Relaxed point defects in TaVB3 (Cmcm)

Each is one defect in a periodic cell, named by the atoms that it adds and removes. Nearby atoms may have rearranged, and its site needn't be the most stable one. Unless it was free, the lattice is the bulk crystal's, which may come from another functional.

Pd in place of one Ta atom (B54PdTa17V18), relaxed in r2SCAN:
90
Lattice="-9.5743 0 0 3.1914 0 -9.146 4.7872 -9.3562 0" pbc="T T T"
Ta 1.631 -8.005 -8.387
Ta 4.752 -8.005 -8.381
Pd -1.596 -7.686 -8.384
B -3.237 -6.092 -8.383
B 0.046 -6.092 -8.384
B 3.191 -6.122 -8.384
V -3.193 -3.842 -8.382
V 0.002 -3.842 -8.386
V 3.191 -3.836 -8.384
B -4.775 -2.279 -8.385
B -1.596 -2.287 -8.384
B 1.584 -2.279 -8.383
B -4.788 -0.455 -8.385
B -1.596 -0.464 -8.384
B 1.596 -0.455 -8.383
B 0.006 -8.913 -6.874
B 6.375 -8.914 -6.87
B -3.214 -7.083 -6.851
B 0.021 -7.083 -6.853
B 3.192 -7.074 -6.851
V 1.6 -5.518 -6.862
V 4.785 -5.517 -6.861
B -4.782 -3.234 -6.863
B -1.596 -3.237 -6.859
B 1.591 -3.234 -6.862
Ta -3.184 -1.372 -6.856
Ta -0.008 -1.37 -6.853
Ta -6.383 -1.35 -6.868
B 3.192 -8.917 -6.85
V -1.596 -5.496 -6.828
Ta -1.596 -7.996 -5.345
Ta 1.6 -8.002 -5.334
Ta 4.781 -8.005 -5.326
B -3.198 -6.136 -5.332
B 0.007 -6.136 -5.336
B 3.191 -6.126 -5.328
V -3.186 -3.855 -5.332
V -0.006 -3.852 -5.328
V 3.19 -3.83 -5.346
B -4.784 -2.285 -5.34
B -1.596 -2.287 -5.331
B 1.592 -2.282 -5.334
B -4.78 -0.454 -5.348
B -1.596 -0.459 -5.328
B 1.589 -0.455 -5.341
B -3.191 -8.912 -3.811
B 0.001 -8.91 -3.822
B 3.19 -8.91 -3.799
B -3.191 -7.082 -3.811
B 0.002 -7.08 -3.816
B 3.189 -7.08 -3.805
V -4.79 -5.521 -3.796
V -1.593 -5.521 -3.825
V 1.596 -5.519 -3.811
B -4.784 -3.238 -3.815
B -1.599 -3.238 -3.807
B 1.596 -3.236 -3.811
Ta -6.382 -1.363 -3.818
Ta -3.191 -1.364 -3.811
Ta 0 -1.363 -3.803
Ta -1.59 -8.005 -2.296
Ta 1.591 -8.002 -2.288
Ta 4.788 -7.996 -2.277
B -3.185 -6.136 -2.289
B 0.001 -6.126 -2.294
B 3.185 -6.136 -2.285
V -6.377 -3.852 -2.294
V -3.197 -3.855 -2.29
V 0.001 -3.83 -2.276
B -4.787 -2.287 -2.291
B -1.599 -2.285 -2.282
B 1.6 -2.282 -2.287
B -7.972 -0.455 -2.28
B -4.786 -0.459 -2.294
B -1.603 -0.454 -2.274
B -3.184 -8.914 -0.752
B 0 -8.917 -0.772
B -3.169 -7.083 -0.771
B 0 -7.074 -0.77
B 3.17 -7.083 -0.769
V -4.787 -5.496 -0.793
V -1.594 -5.517 -0.761
V 1.592 -5.518 -0.76
B -4.787 -3.237 -0.763
B -1.601 -3.234 -0.758
B 1.6 -3.234 -0.759
Ta -6.375 -1.37 -0.768
Ta -3.199 -1.372 -0.765
Ta 0.001 -1.35 -0.754
B 3.185 -8.913 -0.748

Pd in place of one V atom (B54PdTa18V17), relaxed in r2SCAN:
90
Lattice="-9.5743 0 0 3.1914 0 -9.146 4.7872 -9.3562 0" pbc="T T T"
Ta -1.596 -8.003 -8.384
Ta 1.6 -8 -8.382
Ta 4.783 -8 -8.386
B -3.182 -6.117 -8.383
B -0.009 -6.117 -8.384
B 3.191 -6.141 -8.384
V -3.137 -3.85 -8.384
V -0.054 -3.85 -8.383
Pd 3.191 -3.852 -8.384
B -4.748 -2.282 -8.385
B -1.596 -2.275 -8.384
B 1.556 -2.282 -8.382
B -4.78 -0.459 -8.385
B 1.588 -0.459 -8.383
B -1.596 -0.445 -8.384
B -0.001 -8.91 -6.862
B 3.191 -8.899 -6.856
B 6.384 -8.911 -6.861
B -3.191 -7.075 -6.861
B 0 -7.074 -6.86
B 3.191 -7.059 -6.864
V -1.594 -5.521 -6.855
B -1.596 -3.23 -6.852
Ta -6.382 -1.357 -6.854
Ta -3.187 -1.358 -6.858
Ta -0.005 -1.358 -6.855
V 1.553 -5.526 -6.835
V 4.828 -5.526 -6.831
B -4.721 -3.232 -6.838
B 1.53 -3.23 -6.835
Ta -1.596 -8.003 -5.335
Ta 1.597 -7.99 -5.336
Ta 4.786 -7.993 -5.338
B -3.187 -6.121 -5.335
B -0.003 -6.121 -5.334
B 3.191 -6.114 -5.339
V -3.177 -3.837 -5.322
V -0.018 -3.838 -5.323
V 3.193 -3.844 -5.339
B -4.783 -2.283 -5.338
B -1.597 -2.276 -5.328
B 1.592 -2.287 -5.332
B -4.786 -0.452 -5.337
B 1.593 -0.456 -5.334
B -1.596 -0.442 -5.332
B -3.191 -8.91 -3.811
B 0.001 -8.904 -3.811
B 3.191 -8.904 -3.811
B -3.191 -7.077 -3.811
B -0.003 -7.071 -3.806
B 3.194 -7.071 -3.816
V -4.788 -5.515 -3.808
V -1.595 -5.515 -3.813
V 1.596 -5.518 -3.811
B -4.785 -3.23 -3.822
B -1.598 -3.23 -3.8
B 1.596 -3.235 -3.811
Ta -6.381 -1.36 -3.815
Ta -0.002 -1.36 -3.806
Ta -3.191 -1.348 -3.811
Ta -1.595 -7.993 -2.284
Ta 1.594 -7.99 -2.285
Ta 4.788 -8.003 -2.286
B -3.196 -6.121 -2.287
B 0.001 -6.114 -2.283
B 3.194 -6.121 -2.287
V -6.365 -3.838 -2.299
V -3.206 -3.837 -2.299
V -0.002 -3.844 -2.283
B -4.786 -2.276 -2.293
B -1.599 -2.283 -2.284
B 1.6 -2.287 -2.29
B -7.976 -0.456 -2.288
B -1.597 -0.452 -2.284
B -4.787 -0.442 -2.29
B -3.193 -8.911 -0.761
B 0 -8.899 -0.766
B 3.192 -8.91 -0.759
B -3.192 -7.075 -0.76
B 0 -7.059 -0.757
B 3.192 -7.074 -0.762
V -4.789 -5.521 -0.767
V -1.636 -5.526 -0.79
V 1.638 -5.526 -0.787
B -4.787 -3.23 -0.77
B -1.661 -3.232 -0.784
B 1.662 -3.23 -0.787
Ta -6.378 -1.358 -0.766
Ta -3.195 -1.358 -0.764
Ta -0.001 -1.357 -0.767

Pd in place of one B atom (B53PdTa18V18), relaxed in r2SCAN:
90
Lattice="-9.5743 0 0 3.1914 0 -9.146 4.7872 -9.3562 0" pbc="T T T"
Ta 1.528 -8.057 -8.384
Ta 4.855 -8.057 -8.384
Ta -1.596 -8.002 -8.384
B -3.192 -6.121 -8.384
B 0.001 -6.121 -8.384
Pd 3.191 -6.036 -8.384
V -3.192 -3.834 -8.385
V 0.001 -3.834 -8.383
V 3.191 -3.679 -8.384
B -4.773 -2.256 -8.384
B -1.596 -2.274 -8.384
B 1.582 -2.256 -8.384
B -4.796 -0.459 -8.383
B 1.604 -0.459 -8.385
B -1.596 -0.439 -8.384
B 6.389 -8.913 -6.852
B -3.181 -7.082 -6.856
B -0.012 -7.082 -6.856
V -1.597 -5.524 -6.854
B -4.78 -3.214 -6.855
B -1.595 -3.231 -6.858
B 1.59 -3.213 -6.853
Ta -3.191 -1.355 -6.853
Ta -0.001 -1.356 -6.854
B -0.006 -8.911 -6.85
B 3.192 -8.911 -6.847
Ta -6.382 -1.35 -6.849
B 3.193 -7.151 -6.724
V 1.448 -5.456 -6.737
V 4.933 -5.456 -6.736
Ta -1.598 -8.016 -5.326
Ta 1.589 -8.004 -5.319
Ta 4.797 -8.006 -5.319
B -3.165 -6.142 -5.313
B -0.032 -6.143 -5.315
B 3.196 -6.123 -5.313
V -3.186 -3.845 -5.329
V -0.005 -3.848 -5.325
V 3.191 -3.838 -5.342
B -4.784 -2.277 -5.333
B -1.596 -2.281 -5.333
B 1.592 -2.281 -5.332
B -4.788 -0.456 -5.33
B -1.593 -0.465 -5.33
B 1.594 -0.459 -5.331
B -3.191 -8.922 -3.811
B -0.005 -8.914 -3.804
B 3.197 -8.914 -3.818
B -3.191 -7.09 -3.811
B -0.008 -7.081 -3.816
B 3.199 -7.081 -3.806
V -4.777 -5.52 -3.799
V -1.606 -5.52 -3.823
V 1.596 -5.529 -3.811
B -4.787 -3.235 -3.818
B -1.596 -3.235 -3.803
B 1.596 -3.237 -3.811
Ta -6.384 -1.366 -3.81
Ta -3.191 -1.361 -3.811
Ta 0.001 -1.366 -3.812
Ta -1.605 -8.006 -2.302
Ta 1.602 -8.004 -2.302
Ta 4.79 -8.016 -2.296
B -3.218 -6.142 -2.309
B -0.004 -6.123 -2.309
B 3.223 -6.143 -2.306
V -6.378 -3.848 -2.297
V -3.197 -3.845 -2.293
V 0 -3.838 -2.279
B -4.787 -2.281 -2.289
B -1.599 -2.277 -2.288
B 1.6 -2.281 -2.29
B -7.977 -0.459 -2.29
B -4.79 -0.465 -2.291
B -1.595 -0.456 -2.292
B -0.001 -7.151 -0.898
V -1.741 -5.456 -0.886
V 1.744 -5.456 -0.885
B -3.197 -8.913 -0.769
B -0.001 -8.911 -0.775
B 3.197 -8.911 -0.772
B -3.202 -7.082 -0.765
B 3.203 -7.082 -0.766
V -4.786 -5.524 -0.767
B -4.788 -3.231 -0.764
B -1.602 -3.214 -0.767
B 1.602 -3.213 -0.768
Ta -6.382 -1.356 -0.767
Ta -3.192 -1.355 -0.769
Ta -0.001 -1.35 -0.773

Ag in place of one Ta atom (AgB54Ta17V18), relaxed in r2SCAN:
90
Lattice="-9.5743 0 0 3.1914 0 -9.146 4.7872 -9.3562 0" pbc="T T T"
Ta 1.641 -7.999 -8.386
Ta 4.747 -7.999 -8.38
Ag -1.593 -7.795 -8.383
B -3.248 -6.094 -8.382
B 0.062 -6.094 -8.384
B 3.194 -6.115 -8.383
V -3.196 -3.843 -8.381
V 0.01 -3.843 -8.384
V 3.194 -3.828 -8.383
B -4.773 -2.275 -8.384
B -1.593 -2.291 -8.383
B 1.587 -2.275 -8.382
B -4.769 -0.455 -8.385
B -1.593 -0.464 -8.383
B 1.583 -0.455 -8.381
B 0.029 -8.914 -6.864
B 6.358 -8.915 -6.859
V 1.613 -5.508 -6.852
V 4.778 -5.507 -6.852
B -4.781 -3.229 -6.861
B -1.593 -3.243 -6.86
B 1.596 -3.228 -6.86
Ta -3.178 -1.372 -6.855
Ta -0.009 -1.372 -6.852
Ta -6.38 -1.345 -6.865
B 3.195 -8.916 -6.847
B -3.232 -7.076 -6.84
B 0.045 -7.077 -6.845
B 3.195 -7.069 -6.849
V -1.593 -5.507 -6.839
Ta -1.592 -7.993 -5.344
Ta 1.607 -7.998 -5.33
Ta 4.779 -8 -5.317
B -3.199 -6.132 -5.33
B 0.012 -6.131 -5.336
B 3.194 -6.122 -5.323
V -3.186 -3.851 -5.33
V -0.001 -3.848 -5.326
V 3.194 -3.827 -5.345
B -4.78 -2.283 -5.338
B -1.593 -2.288 -5.33
B 1.594 -2.278 -5.333
B -4.775 -0.451 -5.344
B -1.594 -0.457 -5.327
B 1.589 -0.452 -5.338
B -3.189 -8.91 -3.81
B 0.006 -8.909 -3.822
B 3.191 -8.909 -3.798
B -3.189 -7.078 -3.81
B 0.007 -7.075 -3.818
B 3.19 -7.075 -3.801
V -4.787 -5.517 -3.792
V -1.59 -5.517 -3.827
V 1.599 -5.516 -3.81
B -4.782 -3.236 -3.813
B -1.596 -3.236 -3.807
B 1.598 -3.233 -3.81
Ta -6.38 -1.36 -3.817
Ta -3.189 -1.362 -3.81
Ta 0.003 -1.36 -3.802
Ta -1.582 -8 -2.303
Ta 1.59 -7.998 -2.29
Ta 4.789 -7.993 -2.275
B -3.179 -6.132 -2.29
B 0.003 -6.122 -2.296
B 3.185 -6.132 -2.284
V -3.191 -3.851 -2.29
V -6.376 -3.848 -2.293
V 0.003 -3.827 -2.274
B -4.785 -2.288 -2.29
B -1.597 -2.283 -2.281
B 1.603 -2.278 -2.287
B -7.966 -0.452 -2.282
B -4.784 -0.457 -2.293
B -1.602 -0.451 -2.276
B -3.161 -8.915 -0.761
B 0.002 -8.916 -0.773
B 3.168 -8.913 -0.756
B -3.145 -7.076 -0.779
B 0.002 -7.069 -0.771
B 3.152 -7.077 -0.775
V -4.784 -5.507 -0.78
V -1.581 -5.507 -0.768
V 1.584 -5.507 -0.767
B -4.784 -3.243 -0.76
B -1.596 -3.229 -0.758
B 1.601 -3.228 -0.759
Ta -6.368 -1.372 -0.767
Ta -3.2 -1.372 -0.764
Ta 0.003 -1.345 -0.755

Ag in place of one V atom (AgB54Ta18V17), relaxed in r2SCAN:
90
Lattice="-9.5743 0 0 3.1914 0 -9.146 4.7872 -9.3562 0" pbc="T T T"
Ta -1.596 -8.003 -8.384
Ta 1.595 -8.002 -8.382
Ta 4.788 -8.002 -8.386
B 3.191 -6.205 -8.384
B -3.182 -6.116 -8.384
B -0.01 -6.116 -8.384
Ag 3.191 -3.959 -8.384
V -3.14 -3.844 -8.384
V -0.051 -3.844 -8.383
B -4.739 -2.271 -8.385
B -1.596 -2.272 -8.384
B 1.548 -2.271 -8.382
B -4.778 -0.457 -8.385
B 1.587 -0.457 -8.383
B -1.596 -0.441 -8.384
B 0 -8.908 -6.862
B 3.191 -8.899 -6.854
B 6.383 -8.909 -6.861
B -3.189 -7.077 -6.861
B -0.003 -7.076 -6.859
B 3.191 -7.066 -6.857
V -1.595 -5.521 -6.854
B -1.596 -3.228 -6.851
Ta -6.382 -1.361 -6.859
Ta -3.182 -1.351 -6.855
Ta -0.01 -1.351 -6.853
V 1.543 -5.532 -6.826
V 4.837 -5.532 -6.824
B -4.708 -3.217 -6.83
B 1.517 -3.214 -6.827
Ta -1.596 -8.008 -5.339
Ta 1.598 -7.988 -5.333
Ta 4.785 -7.99 -5.335
B -3.185 -6.121 -5.334
B -0.005 -6.121 -5.333
B 3.191 -6.112 -5.337
V -3.177 -3.838 -5.321
V -0.019 -3.837 -5.319
V 3.195 -3.837 -5.334
B -4.782 -2.278 -5.335
B -1.596 -2.274 -5.328
B 1.59 -2.281 -5.329
B -4.783 -0.45 -5.337
B 1.591 -0.455 -5.332
B -1.597 -0.44 -5.329
B -3.191 -8.909 -3.811
B 0 -8.903 -3.812
B 3.191 -8.903 -3.81
B -3.191 -7.077 -3.811
B -0.003 -7.07 -3.806
B 3.195 -7.07 -3.815
V -4.785 -5.514 -3.811
V -1.598 -5.514 -3.811
V 1.596 -5.517 -3.811
B -4.783 -3.227 -3.82
B -1.6 -3.227 -3.802
B 1.596 -3.231 -3.811
Ta -6.381 -1.357 -3.814
Ta -0.002 -1.357 -3.808
Ta -3.191 -1.347 -3.811
Ta -1.594 -7.99 -2.287
Ta 1.593 -7.988 -2.289
Ta 4.787 -8.008 -2.283
B -3.198 -6.121 -2.288
B 0 -6.112 -2.284
B 3.196 -6.121 -2.288
V -6.364 -3.837 -2.303
V -3.206 -3.838 -2.3
V -0.004 -3.837 -2.288
B -4.786 -2.274 -2.293
B -1.601 -2.278 -2.287
B 1.601 -2.281 -2.293
B -7.974 -0.455 -2.289
B -1.599 -0.45 -2.284
B -4.786 -0.44 -2.292
B -3.192 -8.909 -0.761
B 0 -8.899 -0.768
B 3.191 -8.908 -0.759
B -3.194 -7.077 -0.761
B 0 -7.066 -0.765
B 3.194 -7.076 -0.762
V -4.788 -5.521 -0.768
V -1.646 -5.532 -0.798
V 1.648 -5.532 -0.796
B -4.787 -3.228 -0.771
B -1.675 -3.217 -0.791
B 1.675 -3.214 -0.794
Ta -6.373 -1.351 -0.769
Ta -3.201 -1.351 -0.767
Ta -0.001 -1.361 -0.763

Ag in place of one B atom (AgB53Ta18V18), relaxed in r2SCAN:
90
Lattice="-9.5743 0 0 3.1914 0 -9.146 4.7872 -9.3562 0" pbc="T T T"
Ta 1.536 -8.06 -8.384
Ta 4.847 -8.06 -8.384
Ta -1.596 -8.001 -8.384
B -3.197 -6.12 -8.384
B 0.006 -6.12 -8.384
Ag 3.191 -5.993 -8.384
V -3.195 -3.834 -8.384
V 0.004 -3.834 -8.383
V 3.191 -3.634 -8.384
B -1.596 -2.278 -8.384
B -4.766 -2.249 -8.384
B 1.575 -2.249 -8.384
B -4.792 -0.453 -8.383
B 1.6 -0.453 -8.384
B -1.596 -0.446 -8.384
B 6.388 -8.911 -6.851
B -3.181 -7.083 -6.856
B -0.012 -7.083 -6.855
V -1.597 -5.525 -6.854
B -4.778 -3.211 -6.854
B -1.595 -3.233 -6.857
B 1.588 -3.211 -6.852
Ta -3.188 -1.356 -6.852
Ta -0.003 -1.357 -6.853
B -0.006 -8.91 -6.849
B 3.192 -8.914 -6.847
Ta -6.382 -1.344 -6.849
B 3.192 -7.167 -6.709
V 1.44 -5.461 -6.719
V 4.941 -5.46 -6.719
Ta -1.598 -8.016 -5.326
Ta 1.586 -8.008 -5.317
Ta 4.8 -8.009 -5.318
B -3.161 -6.144 -5.311
B -0.036 -6.145 -5.312
B 3.196 -6.123 -5.313
V -3.187 -3.847 -5.328
V -0.003 -3.849 -5.325
V 3.192 -3.835 -5.341
B -4.783 -2.277 -5.333
B -1.595 -2.283 -5.333
B 1.592 -2.28 -5.332
B -4.787 -0.456 -5.329
B -1.593 -0.467 -5.329
B 1.594 -0.459 -5.331
B -3.191 -8.925 -3.811
B -0.006 -8.917 -3.803
B 3.197 -8.917 -3.819
B -3.191 -7.092 -3.811
B -0.008 -7.083 -3.816
B 3.199 -7.083 -3.806
V -4.777 -5.522 -3.799
V -1.606 -5.522 -3.822
V 1.596 -5.531 -3.811
B -4.787 -3.235 -3.818
B -1.596 -3.235 -3.804
B 1.596 -3.238 -3.811
Ta -6.384 -1.367 -3.811
Ta -3.191 -1.363 -3.811
Ta 0.001 -1.367 -3.811
Ta -1.608 -8.009 -2.304
Ta 1.606 -8.008 -2.304
Ta 4.789 -8.016 -2.295
B -3.222 -6.144 -2.311
B -0.005 -6.123 -2.309
B 3.227 -6.145 -2.309
V -6.38 -3.849 -2.297
V -3.196 -3.847 -2.293
V 0 -3.835 -2.28
B -4.788 -2.283 -2.289
B -1.6 -2.277 -2.289
B 1.6 -2.28 -2.29
B -7.977 -0.459 -2.291
B -4.79 -0.467 -2.293
B -1.596 -0.456 -2.292
B -0.001 -7.167 -0.913
V -1.749 -5.46 -0.903
V 1.751 -5.461 -0.903
B -3.197 -8.911 -0.771
B -0.001 -8.914 -0.775
B 3.197 -8.91 -0.773
B -3.202 -7.083 -0.766
B 3.204 -7.083 -0.767
V -4.786 -5.525 -0.767
B -4.788 -3.233 -0.764
B -1.605 -3.211 -0.768
B 1.604 -3.211 -0.769
Ta -6.38 -1.357 -0.769
Ta -3.194 -1.356 -0.769
Ta -0.001 -1.344 -0.773

Zn in place of one Ta atom (B54Ta17V18Zn), relaxed in r2SCAN:
90
Lattice="-9.5743 0 0 3.1914 0 -9.146 4.7872 -9.3562 0" pbc="T T T"
Ta 1.628 -8.001 -8.387
Ta 4.755 -8.001 -8.381
Zn -1.596 -7.748 -8.384
B -3.219 -6.129 -8.382
B 0.028 -6.129 -8.385
B 3.191 -6.119 -8.384
V -3.197 -3.85 -8.383
V 0.006 -3.85 -8.384
V 3.191 -3.835 -8.384
B -4.782 -2.274 -8.385
B -1.596 -2.292 -8.384
B 1.59 -2.274 -8.383
B -1.596 -0.463 -8.384
B -4.797 -0.439 -8.385
B 1.606 -0.439 -8.382
B -0.004 -8.903 -6.881
B 3.192 -8.915 -6.85
B 6.386 -8.905 -6.877
B -3.206 -7.094 -6.862
B 0.014 -7.095 -6.866
B 3.192 -7.071 -6.852
V -1.597 -5.516 -6.855
V 1.603 -5.512 -6.853
V 4.782 -5.511 -6.853
B -4.786 -3.231 -6.862
B -1.596 -3.241 -6.861
B 1.594 -3.23 -6.862
Ta -3.185 -1.368 -6.859
Ta -0.007 -1.369 -6.857
Ta -6.383 -1.346 -6.866
Ta -1.594 -7.999 -5.351
Ta 1.599 -8 -5.334
Ta 4.782 -8.001 -5.32
B -3.196 -6.137 -5.339
B 0.003 -6.136 -5.344
B 3.192 -6.124 -5.327
V -3.191 -3.85 -5.332
V -0.002 -3.848 -5.328
V 3.191 -3.831 -5.347
B -4.784 -2.283 -5.339
B -1.596 -2.289 -5.333
B 1.592 -2.28 -5.335
B -1.595 -0.456 -5.33
B -4.782 -0.449 -5.346
B 1.59 -0.45 -5.342
B -3.191 -8.91 -3.811
B 0.003 -8.909 -3.819
B 3.189 -8.909 -3.802
B -3.191 -7.078 -3.811
B 0.004 -7.078 -3.818
B 3.188 -7.078 -3.804
V -4.787 -5.518 -3.799
V -1.596 -5.518 -3.823
V 1.596 -5.521 -3.811
B -4.786 -3.236 -3.813
B -1.597 -3.236 -3.809
B 1.596 -3.234 -3.811
Ta -6.384 -1.36 -3.814
Ta -3.191 -1.36 -3.811
Ta 0.001 -1.36 -3.807
Ta -1.591 -8.001 -2.302
Ta 1.592 -8 -2.287
Ta 4.786 -7.999 -2.271
B -3.187 -6.137 -2.283
B 0 -6.124 -2.294
B 3.188 -6.136 -2.278
V -6.381 -3.848 -2.294
V -3.192 -3.85 -2.29
V 0 -3.831 -2.275
B -4.787 -2.289 -2.288
B -1.599 -2.283 -2.283
B 1.599 -2.28 -2.287
B -4.787 -0.456 -2.291
B -7.973 -0.45 -2.279
B -1.601 -0.449 -2.275
B -0.001 -8.915 -0.771
B -3.176 -7.094 -0.76
B -0.001 -7.071 -0.77
B 3.177 -7.095 -0.756
V -4.786 -5.516 -0.767
V -1.59 -5.511 -0.769
V 1.589 -5.512 -0.769
B -4.787 -3.241 -0.761
B -1.597 -3.231 -0.759
B 1.597 -3.23 -0.76
Ta -6.376 -1.369 -0.765
Ta -3.197 -1.368 -0.763
Ta 0 -1.346 -0.756
B -3.194 -8.905 -0.745
B 3.196 -8.903 -0.741

Zn in place of one V atom (B54Ta18V17Zn), relaxed in r2SCAN:
90
Lattice="-9.5743 0 0 3.1914 0 -9.146 4.7872 -9.3562 0" pbc="T T T"
Ta -1.596 -8 -8.384
Ta 1.594 -7.997 -8.383
Ta 4.789 -7.997 -8.385
B 3.191 -6.172 -8.384
B -3.185 -6.116 -8.384
B -0.006 -6.116 -8.384
Zn 3.191 -3.99 -8.384
V -3.156 -3.84 -8.384
V -0.035 -3.84 -8.383
B -4.768 -2.285 -8.385
B -1.596 -2.274 -8.384
B 1.576 -2.285 -8.383
B -4.779 -0.455 -8.385
B 1.588 -0.455 -8.383
B -1.596 -0.442 -8.384
B 0.002 -8.906 -6.863
B 3.191 -8.899 -6.856
B 6.381 -8.907 -6.861
B -3.191 -7.075 -6.86
B -0.001 -7.074 -6.86
B 3.192 -7.064 -6.858
V -1.596 -5.519 -6.857
B -1.596 -3.229 -6.853
Ta -6.382 -1.372 -6.868
Ta -3.184 -1.354 -6.856
Ta -0.007 -1.353 -6.854
V 1.567 -5.523 -6.845
V 4.816 -5.524 -6.845
B -4.742 -3.22 -6.85
B 1.551 -3.218 -6.847
Ta -1.596 -8.008 -5.342
Ta 1.6 -7.989 -5.332
Ta 4.784 -7.99 -5.333
B -3.19 -6.12 -5.338
B 0.001 -6.119 -5.338
B 3.191 -6.114 -5.336
V -3.184 -3.838 -5.326
V -0.011 -3.837 -5.321
V 3.195 -3.835 -5.346
B -4.784 -2.28 -5.338
B -1.596 -2.276 -5.33
B 1.592 -2.282 -5.333
B -4.783 -0.45 -5.338
B 1.592 -0.454 -5.333
B -1.597 -0.442 -5.332
B -3.191 -8.907 -3.811
B 0 -8.903 -3.813
B 3.191 -8.903 -3.809
B -3.191 -7.074 -3.811
B -0.002 -7.069 -3.809
B 3.194 -7.069 -3.813
V -4.784 -5.514 -3.813
V -1.599 -5.514 -3.809
V 1.596 -5.515 -3.811
B -4.783 -3.228 -3.817
B -1.6 -3.228 -3.805
B 1.596 -3.23 -3.811
Ta -6.382 -1.357 -3.812
Ta -3.191 -1.351 -3.811
Ta -0.001 -1.357 -3.809
Ta -1.592 -7.99 -2.289
Ta 1.591 -7.989 -2.289
Ta 4.787 -8.008 -2.279
B -3.193 -6.12 -2.284
B 0.001 -6.114 -2.285
B 3.19 -6.119 -2.284
V -6.372 -3.837 -2.3
V -3.199 -3.838 -2.296
V -0.004 -3.835 -2.276
B -4.787 -2.276 -2.291
B -1.599 -2.28 -2.284
B 1.599 -2.282 -2.289
B -7.975 -0.454 -2.289
B -1.6 -0.45 -2.284
B -4.786 -0.442 -2.29
B -3.19 -8.907 -0.76
B 0 -8.899 -0.765
B 3.19 -8.906 -0.759
B -3.192 -7.075 -0.761
B 0 -7.064 -0.763
B 3.192 -7.074 -0.762
V -4.787 -5.519 -0.765
V -1.624 -5.524 -0.777
V 1.624 -5.523 -0.776
B -4.787 -3.229 -0.768
B -1.641 -3.22 -0.772
B 1.64 -3.218 -0.775
Ta -6.375 -1.353 -0.767
Ta -3.199 -1.354 -0.765
Ta 0 -1.372 -0.754

Zn in place of one B atom (B53Ta18V18Zn), relaxed in r2SCAN:
90
Lattice="-9.5743 0 0 3.1914 0 -9.146 4.7872 -9.3562 0" pbc="T T T"
Ta -1.596 -7.999 -8.384
Ta 1.569 -8.032 -8.384
Ta 4.814 -8.032 -8.384
B -3.198 -6.121 -8.384
B 0.006 -6.121 -8.384
Zn 3.191 -5.998 -8.384
V -3.196 -3.836 -8.384
V 0.005 -3.836 -8.384
V 3.191 -3.69 -8.384
B -4.772 -2.258 -8.384
B -1.596 -2.282 -8.384
B 1.58 -2.258 -8.384
B -1.596 -0.45 -8.384
B -4.786 -0.446 -8.384
B 1.594 -0.446 -8.384
B -0.002 -8.907 -6.852
B 6.385 -8.908 -6.853
B -3.185 -7.081 -6.857
B -0.008 -7.081 -6.857
V -1.597 -5.523 -6.858
B -4.782 -3.219 -6.856
B -1.595 -3.235 -6.858
B 1.59 -3.219 -6.855
Ta -3.188 -1.358 -6.854
Ta -0.003 -1.359 -6.855
Ta -6.382 -1.346 -6.854
B 3.192 -8.914 -6.849
B 3.192 -7.139 -6.757
V 1.497 -5.489 -6.765
V 4.885 -5.488 -6.764
Ta -1.597 -8.009 -5.33
Ta 1.589 -8.006 -5.323
Ta 4.796 -8.006 -5.322
B -3.173 -6.135 -5.321
B -0.021 -6.135 -5.323
B 3.194 -6.123 -5.317
V -3.191 -3.845 -5.331
V 0 -3.847 -5.33
V 3.191 -3.836 -5.339
B -4.785 -2.28 -5.333
B -1.595 -2.285 -5.334
B 1.593 -2.281 -5.333
B -4.787 -0.454 -5.332
B -1.594 -0.462 -5.33
B 1.594 -0.455 -5.332
B -3.191 -8.919 -3.811
B -0.004 -8.915 -3.806
B 3.196 -8.915 -3.816
B -3.191 -7.086 -3.811
B -0.005 -7.081 -3.817
B 3.196 -7.081 -3.805
V -4.781 -5.522 -3.8
V -1.602 -5.522 -3.822
V 1.596 -5.527 -3.811
B -4.787 -3.236 -3.815
B -1.595 -3.236 -3.807
B 1.596 -3.237 -3.811
Ta -6.384 -1.365 -3.812
Ta -3.191 -1.363 -3.811
Ta 0.001 -1.365 -3.81
Ta -1.604 -8.006 -2.299
Ta 1.603 -8.006 -2.299
Ta 4.788 -8.009 -2.291
B -3.209 -6.135 -2.301
B -0.003 -6.123 -2.305
B 3.212 -6.135 -2.299
V -6.383 -3.847 -2.292
V -3.192 -3.845 -2.29
V 0 -3.836 -2.282
B -4.788 -2.285 -2.288
B -1.598 -2.28 -2.288
B 1.598 -2.281 -2.289
B -7.977 -0.455 -2.289
B -4.789 -0.462 -2.292
B -1.596 -0.454 -2.29
B -0.001 -7.139 -0.864
V -1.693 -5.488 -0.858
V 1.694 -5.489 -0.857
B -3.193 -8.908 -0.768
B -0.001 -8.914 -0.773
B 3.194 -8.907 -0.769
B -3.198 -7.081 -0.765
B 3.199 -7.081 -0.765
V -4.786 -5.523 -0.764
B -4.788 -3.235 -0.763
B -1.601 -3.219 -0.766
B 1.601 -3.219 -0.767
Ta -6.38 -1.359 -0.767
Ta -3.195 -1.358 -0.767
Ta 0 -1.346 -0.768
